Relaxed surfaces of Ba2MgO3 (C2/c)

Miller indices refer to the conventional cell with roughly a = 5.9 Å, b = 11.4 Å, c = 12.6 Å, beta = 93.1°. A slab's termination, or an adsorbate's site, needn't be the most stable one. Unless it was free, the lattice is the bulk crystal's, which may come from another functional.

A (010) slab (16 Ba, 8 Mg and 24 O atoms), relaxed in r2SCAN+rVV10:
48
Lattice="5.863 0 0 0.6873 12.568 0 0 0 26.1506" pbc="T T F"
Ba 1.546 1.847 8.013
Ba 4.66 4.437 8.013
O 3.997 1.701 8.338
O 2.21 4.583 8.338
Ba 1.853 7.229 8.967
Ba 5.041 11.623 8.967
O 4.965 6.607 9.177
O 1.929 12.245 9.177
O 3.447 9.426 9.417
O 0.172 3.142 10.13
Mg 4.416 2.062 10.232
Mg 1.791 4.222 10.232
Mg 4.798 8.315 10.179
Mg 2.096 10.537 10.179
O 0.515 9.426 10.275
O 3.103 3.142 11.231
O 4.496 0.39 11.266
O 1.71 5.894 11.266
Ba 1.5 0.935 11.491
Ba 4.707 5.349 11.491
O 4.451 7.926 12.142
O 2.443 10.926 12.142
Ba 1.846 8.209 12.5
Ba 5.048 10.643 12.5
Ba 4.434 1.925 13.65
Ba 1.773 4.359 13.65
O 1.176 1.642 14.009
O 5.03 4.642 14.009
Ba 4.775 7.219 14.659
Ba 2.119 11.633 14.659
O 1.908 6.674 14.885
O 0.515 9.426 14.92
O 4.985 12.178 14.885
O 3.103 3.142 15.876
Mg 1.828 8.346 15.918
Mg 5.066 10.506 15.918
Mg 1.523 2.031 15.972
Mg 4.684 4.253 15.972
O 3.447 9.426 16.021
O 0.172 3.142 16.734
O 1.69 0.323 16.974
O 4.516 5.961 16.974
Ba 4.441 0.945 17.184
Ba 1.766 5.339 17.184
O 1.409 7.985 17.813
O 5.485 10.867 17.813
Ba 4.822 8.131 18.137
Ba 2.072 10.721 18.137

A (10-1) slab (32 Ba, 16 Mg and 48 O atoms), relaxed in r2SCAN+rVV10:
96
Lattice="11.366 0 0 0 13.592 0 0 0 25.5557" pbc="T T F"
Mg 0.057 3.326 8.226
Mg 5.626 10.122 8.226
Ba 8.024 3.34 8.338
Ba 9.025 10.136 8.338
Ba 4.397 4.229 8.423
Ba 1.286 11.025 8.423
O 1.896 3.707 8.514
O 3.787 10.503 8.514
O 5.829 1.925 8.58
O 10.28 4.834 8.552
O 11.22 8.721 8.58
O 6.769 11.63 8.552
O 10.394 1.804 8.777
Ba 1.241 6.37 8.78
O 6.655 8.6 8.777
Ba 4.442 13.166 8.78
O 6.82 5.37 9.196
O 10.229 12.166 9.196
O 3.789 6.591 9.353
O 1.894 13.387 9.353
Mg 11.325 0.214 9.517
Mg 5.724 7.01 9.517
Ba 8.056 0 9.578
Ba 8.993 6.796 9.578
Mg 5.726 2.119 10.522
Mg 11.323 8.915 10.522
Ba 2.266 2.271 10.67
Ba 3.417 9.067 10.67
O 7.604 2.415 11.027
O 9.445 9.211 11.027
O 4.529 3.596 11.052
O 1.154 10.392 11.052
O 4.765 0.552 11.206
Ba 10.142 3.112 11.192
O 0.918 7.348 11.206
Ba 6.907 9.908 11.192
O 11.223 0.562 11.467
O 5.826 7.358 11.467
O 1.084 4.328 11.819
O 4.599 11.124 11.819
Ba 6.845 4.878 11.919
O 9.39 5.671 11.898
Ba 10.204 11.674 11.919
O 7.659 12.467 11.898
Ba 3.299 5.772 11.98
Ba 2.384 12.568 11.98
Mg 11.345 5.927 12.187
Mg 5.704 12.723 12.187
Mg 0.021 0.967 13.369
Mg 5.662 7.763 13.369
Ba 8.067 1.123 13.575
Ba 4.521 2.016 13.637
Ba 8.982 7.919 13.575
Ba 1.162 8.812 13.637
O 1.976 1.223 13.658
O 10.282 2.567 13.737
O 3.707 8.019 13.658
O 6.767 9.363 13.737
O 0.143 6.333 14.089
O 5.54 13.129 14.089
O 6.601 6.342 14.35
O 10.448 13.138 14.35
Ba 1.224 3.782 14.363
Ba 4.459 10.578 14.363
O 6.837 3.298 14.503
O 3.762 4.479 14.529
O 10.212 10.094 14.503
O 1.921 11.275 14.529
Ba 9.1 4.624 14.886
Ba 7.949 11.42 14.886
Mg 5.64 4.775 15.034
Mg 0.043 11.571 15.034
Ba 2.373 0.098 15.978
Mg 0.041 6.681 16.039
Ba 3.31 6.894 15.978
Mg 5.642 13.477 16.039
O 7.577 0.304 16.202
O 9.472 7.1 16.202
O 4.546 1.525 16.36
O 1.137 8.321 16.36
Ba 10.125 0.524 16.776
O 0.972 5.09 16.778
Ba 6.924 7.32 16.776
O 4.711 11.886 16.778
O 1.086 2.06 17.003
O 9.47 3.187 17.041
O 5.537 4.97 16.975
O 4.597 8.856 17.003
O 7.579 9.983 17.041
O 0.146 11.766 16.975
Ba 6.969 2.666 17.133
Ba 10.08 9.462 17.133
Ba 3.342 3.554 17.218
Ba 2.341 10.35 17.218
Mg 11.309 3.569 17.33
Mg 5.74 10.365 17.33

A (041) slab (32 Ba, 16 Mg and 48 O atoms), relaxed in r2SCAN+rVV10 with the first 36 atoms held:
96
Lattice="5.863 0 0 -1.5569 25.7704 0 0 0 28.338" pbc="T T F"
O 3.447 12.956 11.848
Mg 1.83 11.921 12.076
O 2.335 16.709 12.123
Ba -0.768 17.209 12.118
Ba 1.455 2.57 12.942
O 4.215 3.069 12.937
Mg 4.72 7.857 12.983
O 3.103 6.822 13.212
O -0.443 14.814 13.375
Ba -0.447 21.038 13.443
Mg 1.486 5.789 13.451
O 5.691 0.474 13.631
O 4.559 9.687 13.711
Ba 2.141 14.684 13.838
O 2.832 21.354 13.806
Ba 1.799 9.233 13.921
Ba 2.507 24.056 13.911
O 1.474 11.936 14.025
Ba 2.165 18.605 13.993
O -0.253 23.603 14.12
O 0.172 7.045 14.201
Mg 4.377 1.73 14.38
Ba 4.753 12.252 14.388
O -1.114 18.476 14.457
O 2.76 0.698 14.62
Mg -0.414 25.433 14.848
O 1.648 4.45 14.895
Ba 4.408 4.95 14.889
Ba -0.789 16.081 15.714
O 1.971 16.581 15.708
Mg 2.476 21.369 15.755
O 0.859 20.334 15.983
O 4.733 2.556 16.146
Ba 4.729 8.779 16.215
Mg -0.758 19.301 16.223
O 3.447 13.986 16.402
Ba 2.393 19.814 7.979
O -0.047 19.978 8.26
Ba -0.528 22.687 8.256
O 0.872 24.742 8.418
Ba -0.707 17.282 8.53
O 2.702 22.184 8.665
O 1.728 17.211 8.935
Mg 1.336 0.325 9.062
Mg 2.447 24.08 9.234
O 3.978 25.248 9.301
Ba 2.122 14.796 10.143
O 4.833 15.461 10.196
Mg -0.458 20.084 10.184
O 3.785 19.024 10.309
O 1.791 1.256 10.678
Mg 2.169 18.018 10.675
Ba 1.694 7.639 10.752
O -0.591 21.917 10.861
O 0.505 12.779 11.009
Ba 4.304 0.913 11.074
O 5.089 7.797 11.051
Ba 4.748 10.584 11.113
Ba 2.471 21.489 11.182
Ba 4.505 5.101 11.314
O 2.173 24.122 11.313
O 1.995 10.011 11.428
O 0.857 19.29 11.414
Mg -0.83 14.023 11.559
Ba -0.428 24.4 11.599
O 1.025 5.102 11.698
O 2.265 23.273 16.401
O 1.917 9.109 16.518
Ba 1.407 2.491 16.564
Ba 1.823 11.748 16.642
Ba -0.447 22.715 16.72
Ba 1.569 6.402 16.786
O 3.791 20.526 16.829
O -0.859 25.423 16.767
O 4.95 11.365 16.973
Mg 2.144 15.265 17.141
Ba 2.573 25.603 17.077
O 4.51 6.111 17.231
O 0.532 14.259 17.512
Mg 4.772 13.211 17.614
O -0.543 17.85 17.61
Ba 2.161 18.501 17.672
O 1.714 4.223 18.494
Ba 4.365 3.959 18.557
Mg 2.011 9.136 18.551
O 3.842 8.687 18.848
O 2.576 16.061 18.893
Mg 4.822 7.076 19.008
O 0.851 7.626 19.03
O 1.684 11.023 19.198
Ba -0.84 16.029 19.279
O 4.38 13.341 19.548
Ba 4.945 10.711 19.575
Ba 1.948 13.479 19.807
O 4.762 5.603 20.294
Ba 1.484 5.754 20.482

A (023) slab (32 Ba, 16 Mg and 48 O atoms), relaxed in r2SCAN+rVV10:
96
Lattice="5.863 0 0 -2.2442 21.1807 0 0 0 29.7045" pbc="T T F"
Ba 4.006 3.861 7.999
O 0.511 3.416 8.257
Mg 1.551 8.012 8.275
O 2.796 6.604 8.384
O 1.892 9.805 8.887
O 3.684 1.561 9.248
O -0.051 7.495 9.154
Ba 4.408 9.88 9.322
Ba 1.048 1.398 9.463
O 4.19 12.522 9.558
Mg 4.133 6.756 9.757
Ba 1.504 12.214 9.763
Ba 4.265 15.059 9.754
Ba 1.171 5.126 9.928
Mg 1.699 21.03 10.003
O 1.684 14.885 10.148
O 4.188 4.883 10.422
Ba 1.412 17.418 10.398
O 0.339 19.911 10.613
O 3.944 17.615 10.75
O 3.202 20.984 11.154
O 3.754 8.036 11.27
Mg -1.408 19.449 11.334
Ba 1.163 8.461 11.379
Mg 4.393 12.446 11.494
Ba 4.045 2.605 11.637
O 1.435 2.866 11.667
O -0.129 11.042 11.708
O -1.17 14.285 12.194
O 2.758 11.852 12.321
O 0.922 6.076 12.547
Ba 1.429 14.439 12.727
Ba 4.063 5.906 12.934
O 1.269 17.109 12.899
Mg 1.109 4.194 13.118
Ba 1.512 19.812 13.146
Mg 1.155 11.222 13.182
Ba -1.514 16.773 13.229
Ba 4.092 9.595 13.379
O -1.268 19.46 13.374
Ba 0.796 0.92 13.574
O 1.305 9.375 13.866
O 5.362 3.568 13.986
O 3.382 1.148 14.058
O 2.443 4.378 14.56
O 0.764 12.513 14.63
Ba 4.048 13.006 14.72
Mg 3.75 2.942 14.836
Mg 1.425 17.047 14.868
Ba 1.127 6.983 14.985
O 4.412 7.476 15.075
O 2.733 15.611 15.145
O 1.794 18.841 15.646
O -0.186 16.421 15.718
O 3.87 10.614 15.838
Ba -1.484 19.069 16.13
O 0.581 0.529 16.331
Ba 1.083 10.394 16.326
Ba 0.827 3.216 16.476
Mg 4.02 8.767 16.522
Ba 3.664 0.177 16.559
Mg 4.067 15.795 16.587
O 3.907 2.88 16.805
Ba 1.113 14.083 16.771
Ba 3.747 5.55 16.978
O 4.253 13.913 17.157
O 2.417 8.137 17.383
O 0.483 5.704 17.51
O -0.559 8.947 17.996
O 3.74 17.123 18.038
Ba 1.13 17.384 18.068
Mg 0.783 7.543 18.211
Ba 4.012 11.528 18.325
Mg 0.721 0.54 18.371
O 1.421 11.953 18.435
O -0.271 20.186 18.55
O 1.232 2.374 18.955
O 4.837 0.078 19.091
Ba 3.764 2.571 19.307
O 0.987 15.106 19.282
O 3.492 5.104 19.556
Mg 1.233 20.14 19.702
Ba 4.005 14.863 19.776
Ba 3.671 7.775 19.942
Mg 1.043 13.233 19.948
Ba 0.911 4.931 19.95
O 0.986 7.467 20.147
Ba -1.736 18.591 20.242
Ba 0.768 10.109 20.383
O 1.492 18.428 20.456
O -0.636 12.494 20.55
O 3.283 10.184 20.817
O 2.38 13.385 21.32
Mg 3.625 11.977 21.43
O -1.199 16.573 21.447
Ba 1.17 16.128 21.706

A (041) slab (32 Ba, 16 Mg and 48 O atoms), relaxed in r2SCAN+rVV10:
96
Lattice="5.863 0 0 -1.5569 25.7704 0 0 0 26.073" pbc="T T F"
Ba 4.528 1.016 7.716
O 1.036 1.695 7.946
O 0.134 5.621 8.12
Mg 1.684 6.629 8.143
Mg 4.449 4.687 8.498
Ba 2.391 19.749 8.54
O 1.562 8.418 8.697
O 2.546 13.322 8.7
O -0.086 19.989 8.816
Ba -0.207 22.695 8.795
O 1.416 25.043 8.779
Ba 4.729 8.175 8.872
Ba 4.926 13.152 8.863
O 3.102 5.853 9.115
Ba -0.725 17.372 9.125
Mg 1.483 0.354 9.249
O 4.562 10.696 9.204
O 2.47 22.114 9.182
Ba 1.855 10.941 9.298
O 4.306 3.034 9.427
Ba 1.476 3.513 9.547
O 1.673 17.363 9.597
O 4.302 24.931 9.551
Mg 2.643 23.985 9.77
Ba 2.058 14.868 10.567
O 4.898 15.341 10.62
Mg -0.443 20.121 10.763
O 3.81 19.047 10.93
O 1.702 1.266 11.049
Ba 1.782 7.507 11.239
Ba 4.328 1.06 11.342
O -0.554 21.987 11.338
Mg 2.177 18.081 11.357
O 5.062 7.863 11.476
O 0.431 12.757 11.451
Ba 4.389 5.04 11.748
Ba 4.757 10.571 11.74
Ba 2.489 21.481 11.737
O 2.254 24.158 11.737
O 2.027 10.157 11.819
O 0.852 19.359 12.045
Ba -0.416 24.488 12.045
Mg -0.841 14.071 12.137
O 1.084 4.918 12.151
O 3.381 13.1 12.488
Mg 1.814 11.974 12.596
O 2.385 16.816 12.842
Ba -0.739 17.241 12.786
O 4.165 2.962 13.231
Ba 1.426 2.537 13.287
Mg 4.736 7.804 13.477
O 3.169 6.678 13.585
Mg 1.528 5.707 13.936
O -0.397 14.86 13.922
O 5.698 0.419 14.028
Ba -0.453 21.06 14.028
Ba 1.793 9.207 14.333
O 4.523 9.621 14.254
Ba 2.161 14.738 14.325
O 2.739 21.39 14.336
Ba 2.505 24.067 14.336
O 0.256 7.021 14.622
O 1.488 11.915 14.597
Mg 4.374 1.697 14.716
Ba 2.223 18.719 14.731
O -0.315 23.561 14.735
Ba 4.768 12.271 14.834
O -1.015 18.512 15.024
O 2.741 0.731 15.143
Mg -0.427 25.428 15.31
O 1.653 4.438 15.453
Ba 4.492 4.91 15.506
Mg 2.35 21.564 16.303
O 4.877 2.415 16.476
Ba -0.789 16.265 16.526
O 0.692 20.617 16.522
O 2.244 16.744 16.646
Ba 4.696 8.837 16.775
Mg -0.796 19.424 16.824
Ba 1.412 2.406 16.948
O 1.988 9.082 16.869
O 2.523 23.434 16.891
O 3.448 13.925 16.958
Ba 1.624 6.626 17.21
Ba 1.821 11.603 17.201
O 3.578 20.505 17.294
Ba -0.663 22.854 17.278
O -0.784 25.56 17.257
O 4.004 6.456 17.373
O 4.988 11.36 17.376
Ba 4.159 0.029 17.533
Mg 2.101 15.091 17.575
Mg 4.866 13.149 17.93
O 0.553 14.157 17.953
O -0.348 18.083 18.127
Ba 2.023 18.762 18.357

A (001) slab (8 Ba, 4 Mg and 12 O atoms), relaxed in r2SCAN+rVV10:
24
Lattice="5.863 0 0 2.9315 5.683 0 0 0 27.4526" pbc="T T F"
O 3.939 4.39 8.091
Ba 7.371 4.268 8.361
O 1.817 1.984 9.266
Mg 1.412 0.04 9.439
Ba 4.388 2.393 9.465
O 5.658 0.021 10.546
O 5.677 4.683 10.537
Mg 4.053 0.006 11.609
Ba 6.996 2.324 11.859
O 3.737 1.928 12.074
Ba 4.051 4.497 12.77
O 7.151 4.595 13.246
O 0.956 1.088 14.207
Ba 4.056 1.186 14.683
O 4.37 3.755 15.378
Ba 6.974 3.359 15.593
Mg 4.055 5.677 15.843
O 2.43 1 16.916
O 8.312 5.662 16.907
Ba 3.719 3.29 17.987
Mg 6.696 5.643 18.014
O 6.29 3.699 18.187
Ba 0.736 1.415 19.092
O 4.168 1.293 19.361

A (010) slab (24 Ba, 12 Mg and 36 O atoms), relaxed in r2SCAN+rVV10 with the first 32 atoms held:
72
Lattice="5.863 0 0 0.6873 12.568 0 0 0 31.8336" pbc="T T F"
O 4.405 7.95 12.144
O 2.489 10.902 12.144
Ba 1.821 8.179 12.568
Ba 5.073 10.673 12.568
Ba 4.409 1.895 13.583
Ba 1.798 4.389 13.583
O 1.13 1.666 14.007
O 5.076 4.618 14.007
Ba 4.752 7.23 14.705
Ba 2.142 11.622 14.705
O 1.991 6.742 14.809
O 4.903 12.11 14.809
O 0.515 9.426 14.914
Mg 1.486 2.082 15.911
O 3.103 3.142 15.905
Mg 4.72 4.202 15.911
Mg 1.83 8.366 15.923
O 3.447 9.426 15.928
Mg 5.064 10.486 15.923
O 0.172 3.142 16.919
O 1.648 0.458 17.024
O 4.559 5.826 17.024
Ba 4.408 0.946 17.129
Ba 1.799 5.338 17.129
O 1.474 7.95 17.827
O 5.42 10.902 17.827
Ba 4.753 8.179 18.251
Ba 2.141 10.673 18.251
Ba 1.478 1.895 19.266
Ba 4.729 4.389 19.266
O 4.062 1.666 19.69
O 2.145 4.618 19.69
Ba 1.548 1.837 8.01
Ba 4.659 4.447 8.01
O 3.992 1.703 8.34
O 2.215 4.581 8.34
Ba 1.842 7.25 8.99
Ba 5.052 11.602 8.99
O 4.962 6.61 9.201
O 1.932 12.242 9.201
O 3.447 9.426 9.37
O 0.172 3.142 10.124
Mg 4.418 2.07 10.226
Mg 1.788 4.214 10.226
Mg 4.784 8.337 10.189
Mg 2.11 10.515 10.189
O 0.515 9.426 10.253
O 3.103 3.142 11.246
O 4.522 0.416 11.288
O 1.685 5.868 11.288
Ba 1.498 0.905 11.486
Ba 4.708 5.379 11.486
Ba 1.842 7.189 20.347
Ba 5.052 11.663 20.347
O 4.866 6.7 20.546
O 2.028 12.152 20.546
O 3.447 9.426 20.588
Mg 4.44 2.053 21.645
O 0.172 3.142 21.581
Mg 1.766 4.231 21.645
Mg 4.762 8.354 21.608
Mg 2.132 10.498 21.608
O 0.515 9.426 21.71
O 3.103 3.142 22.464
O 4.619 0.326 22.633
O 1.588 5.958 22.633
Ba 1.498 0.966 22.844
Ba 4.708 5.318 22.844
O 4.335 7.987 23.494
O 2.558 10.865 23.494
Ba 1.892 8.121 23.824
Ba 5.002 10.731 23.824
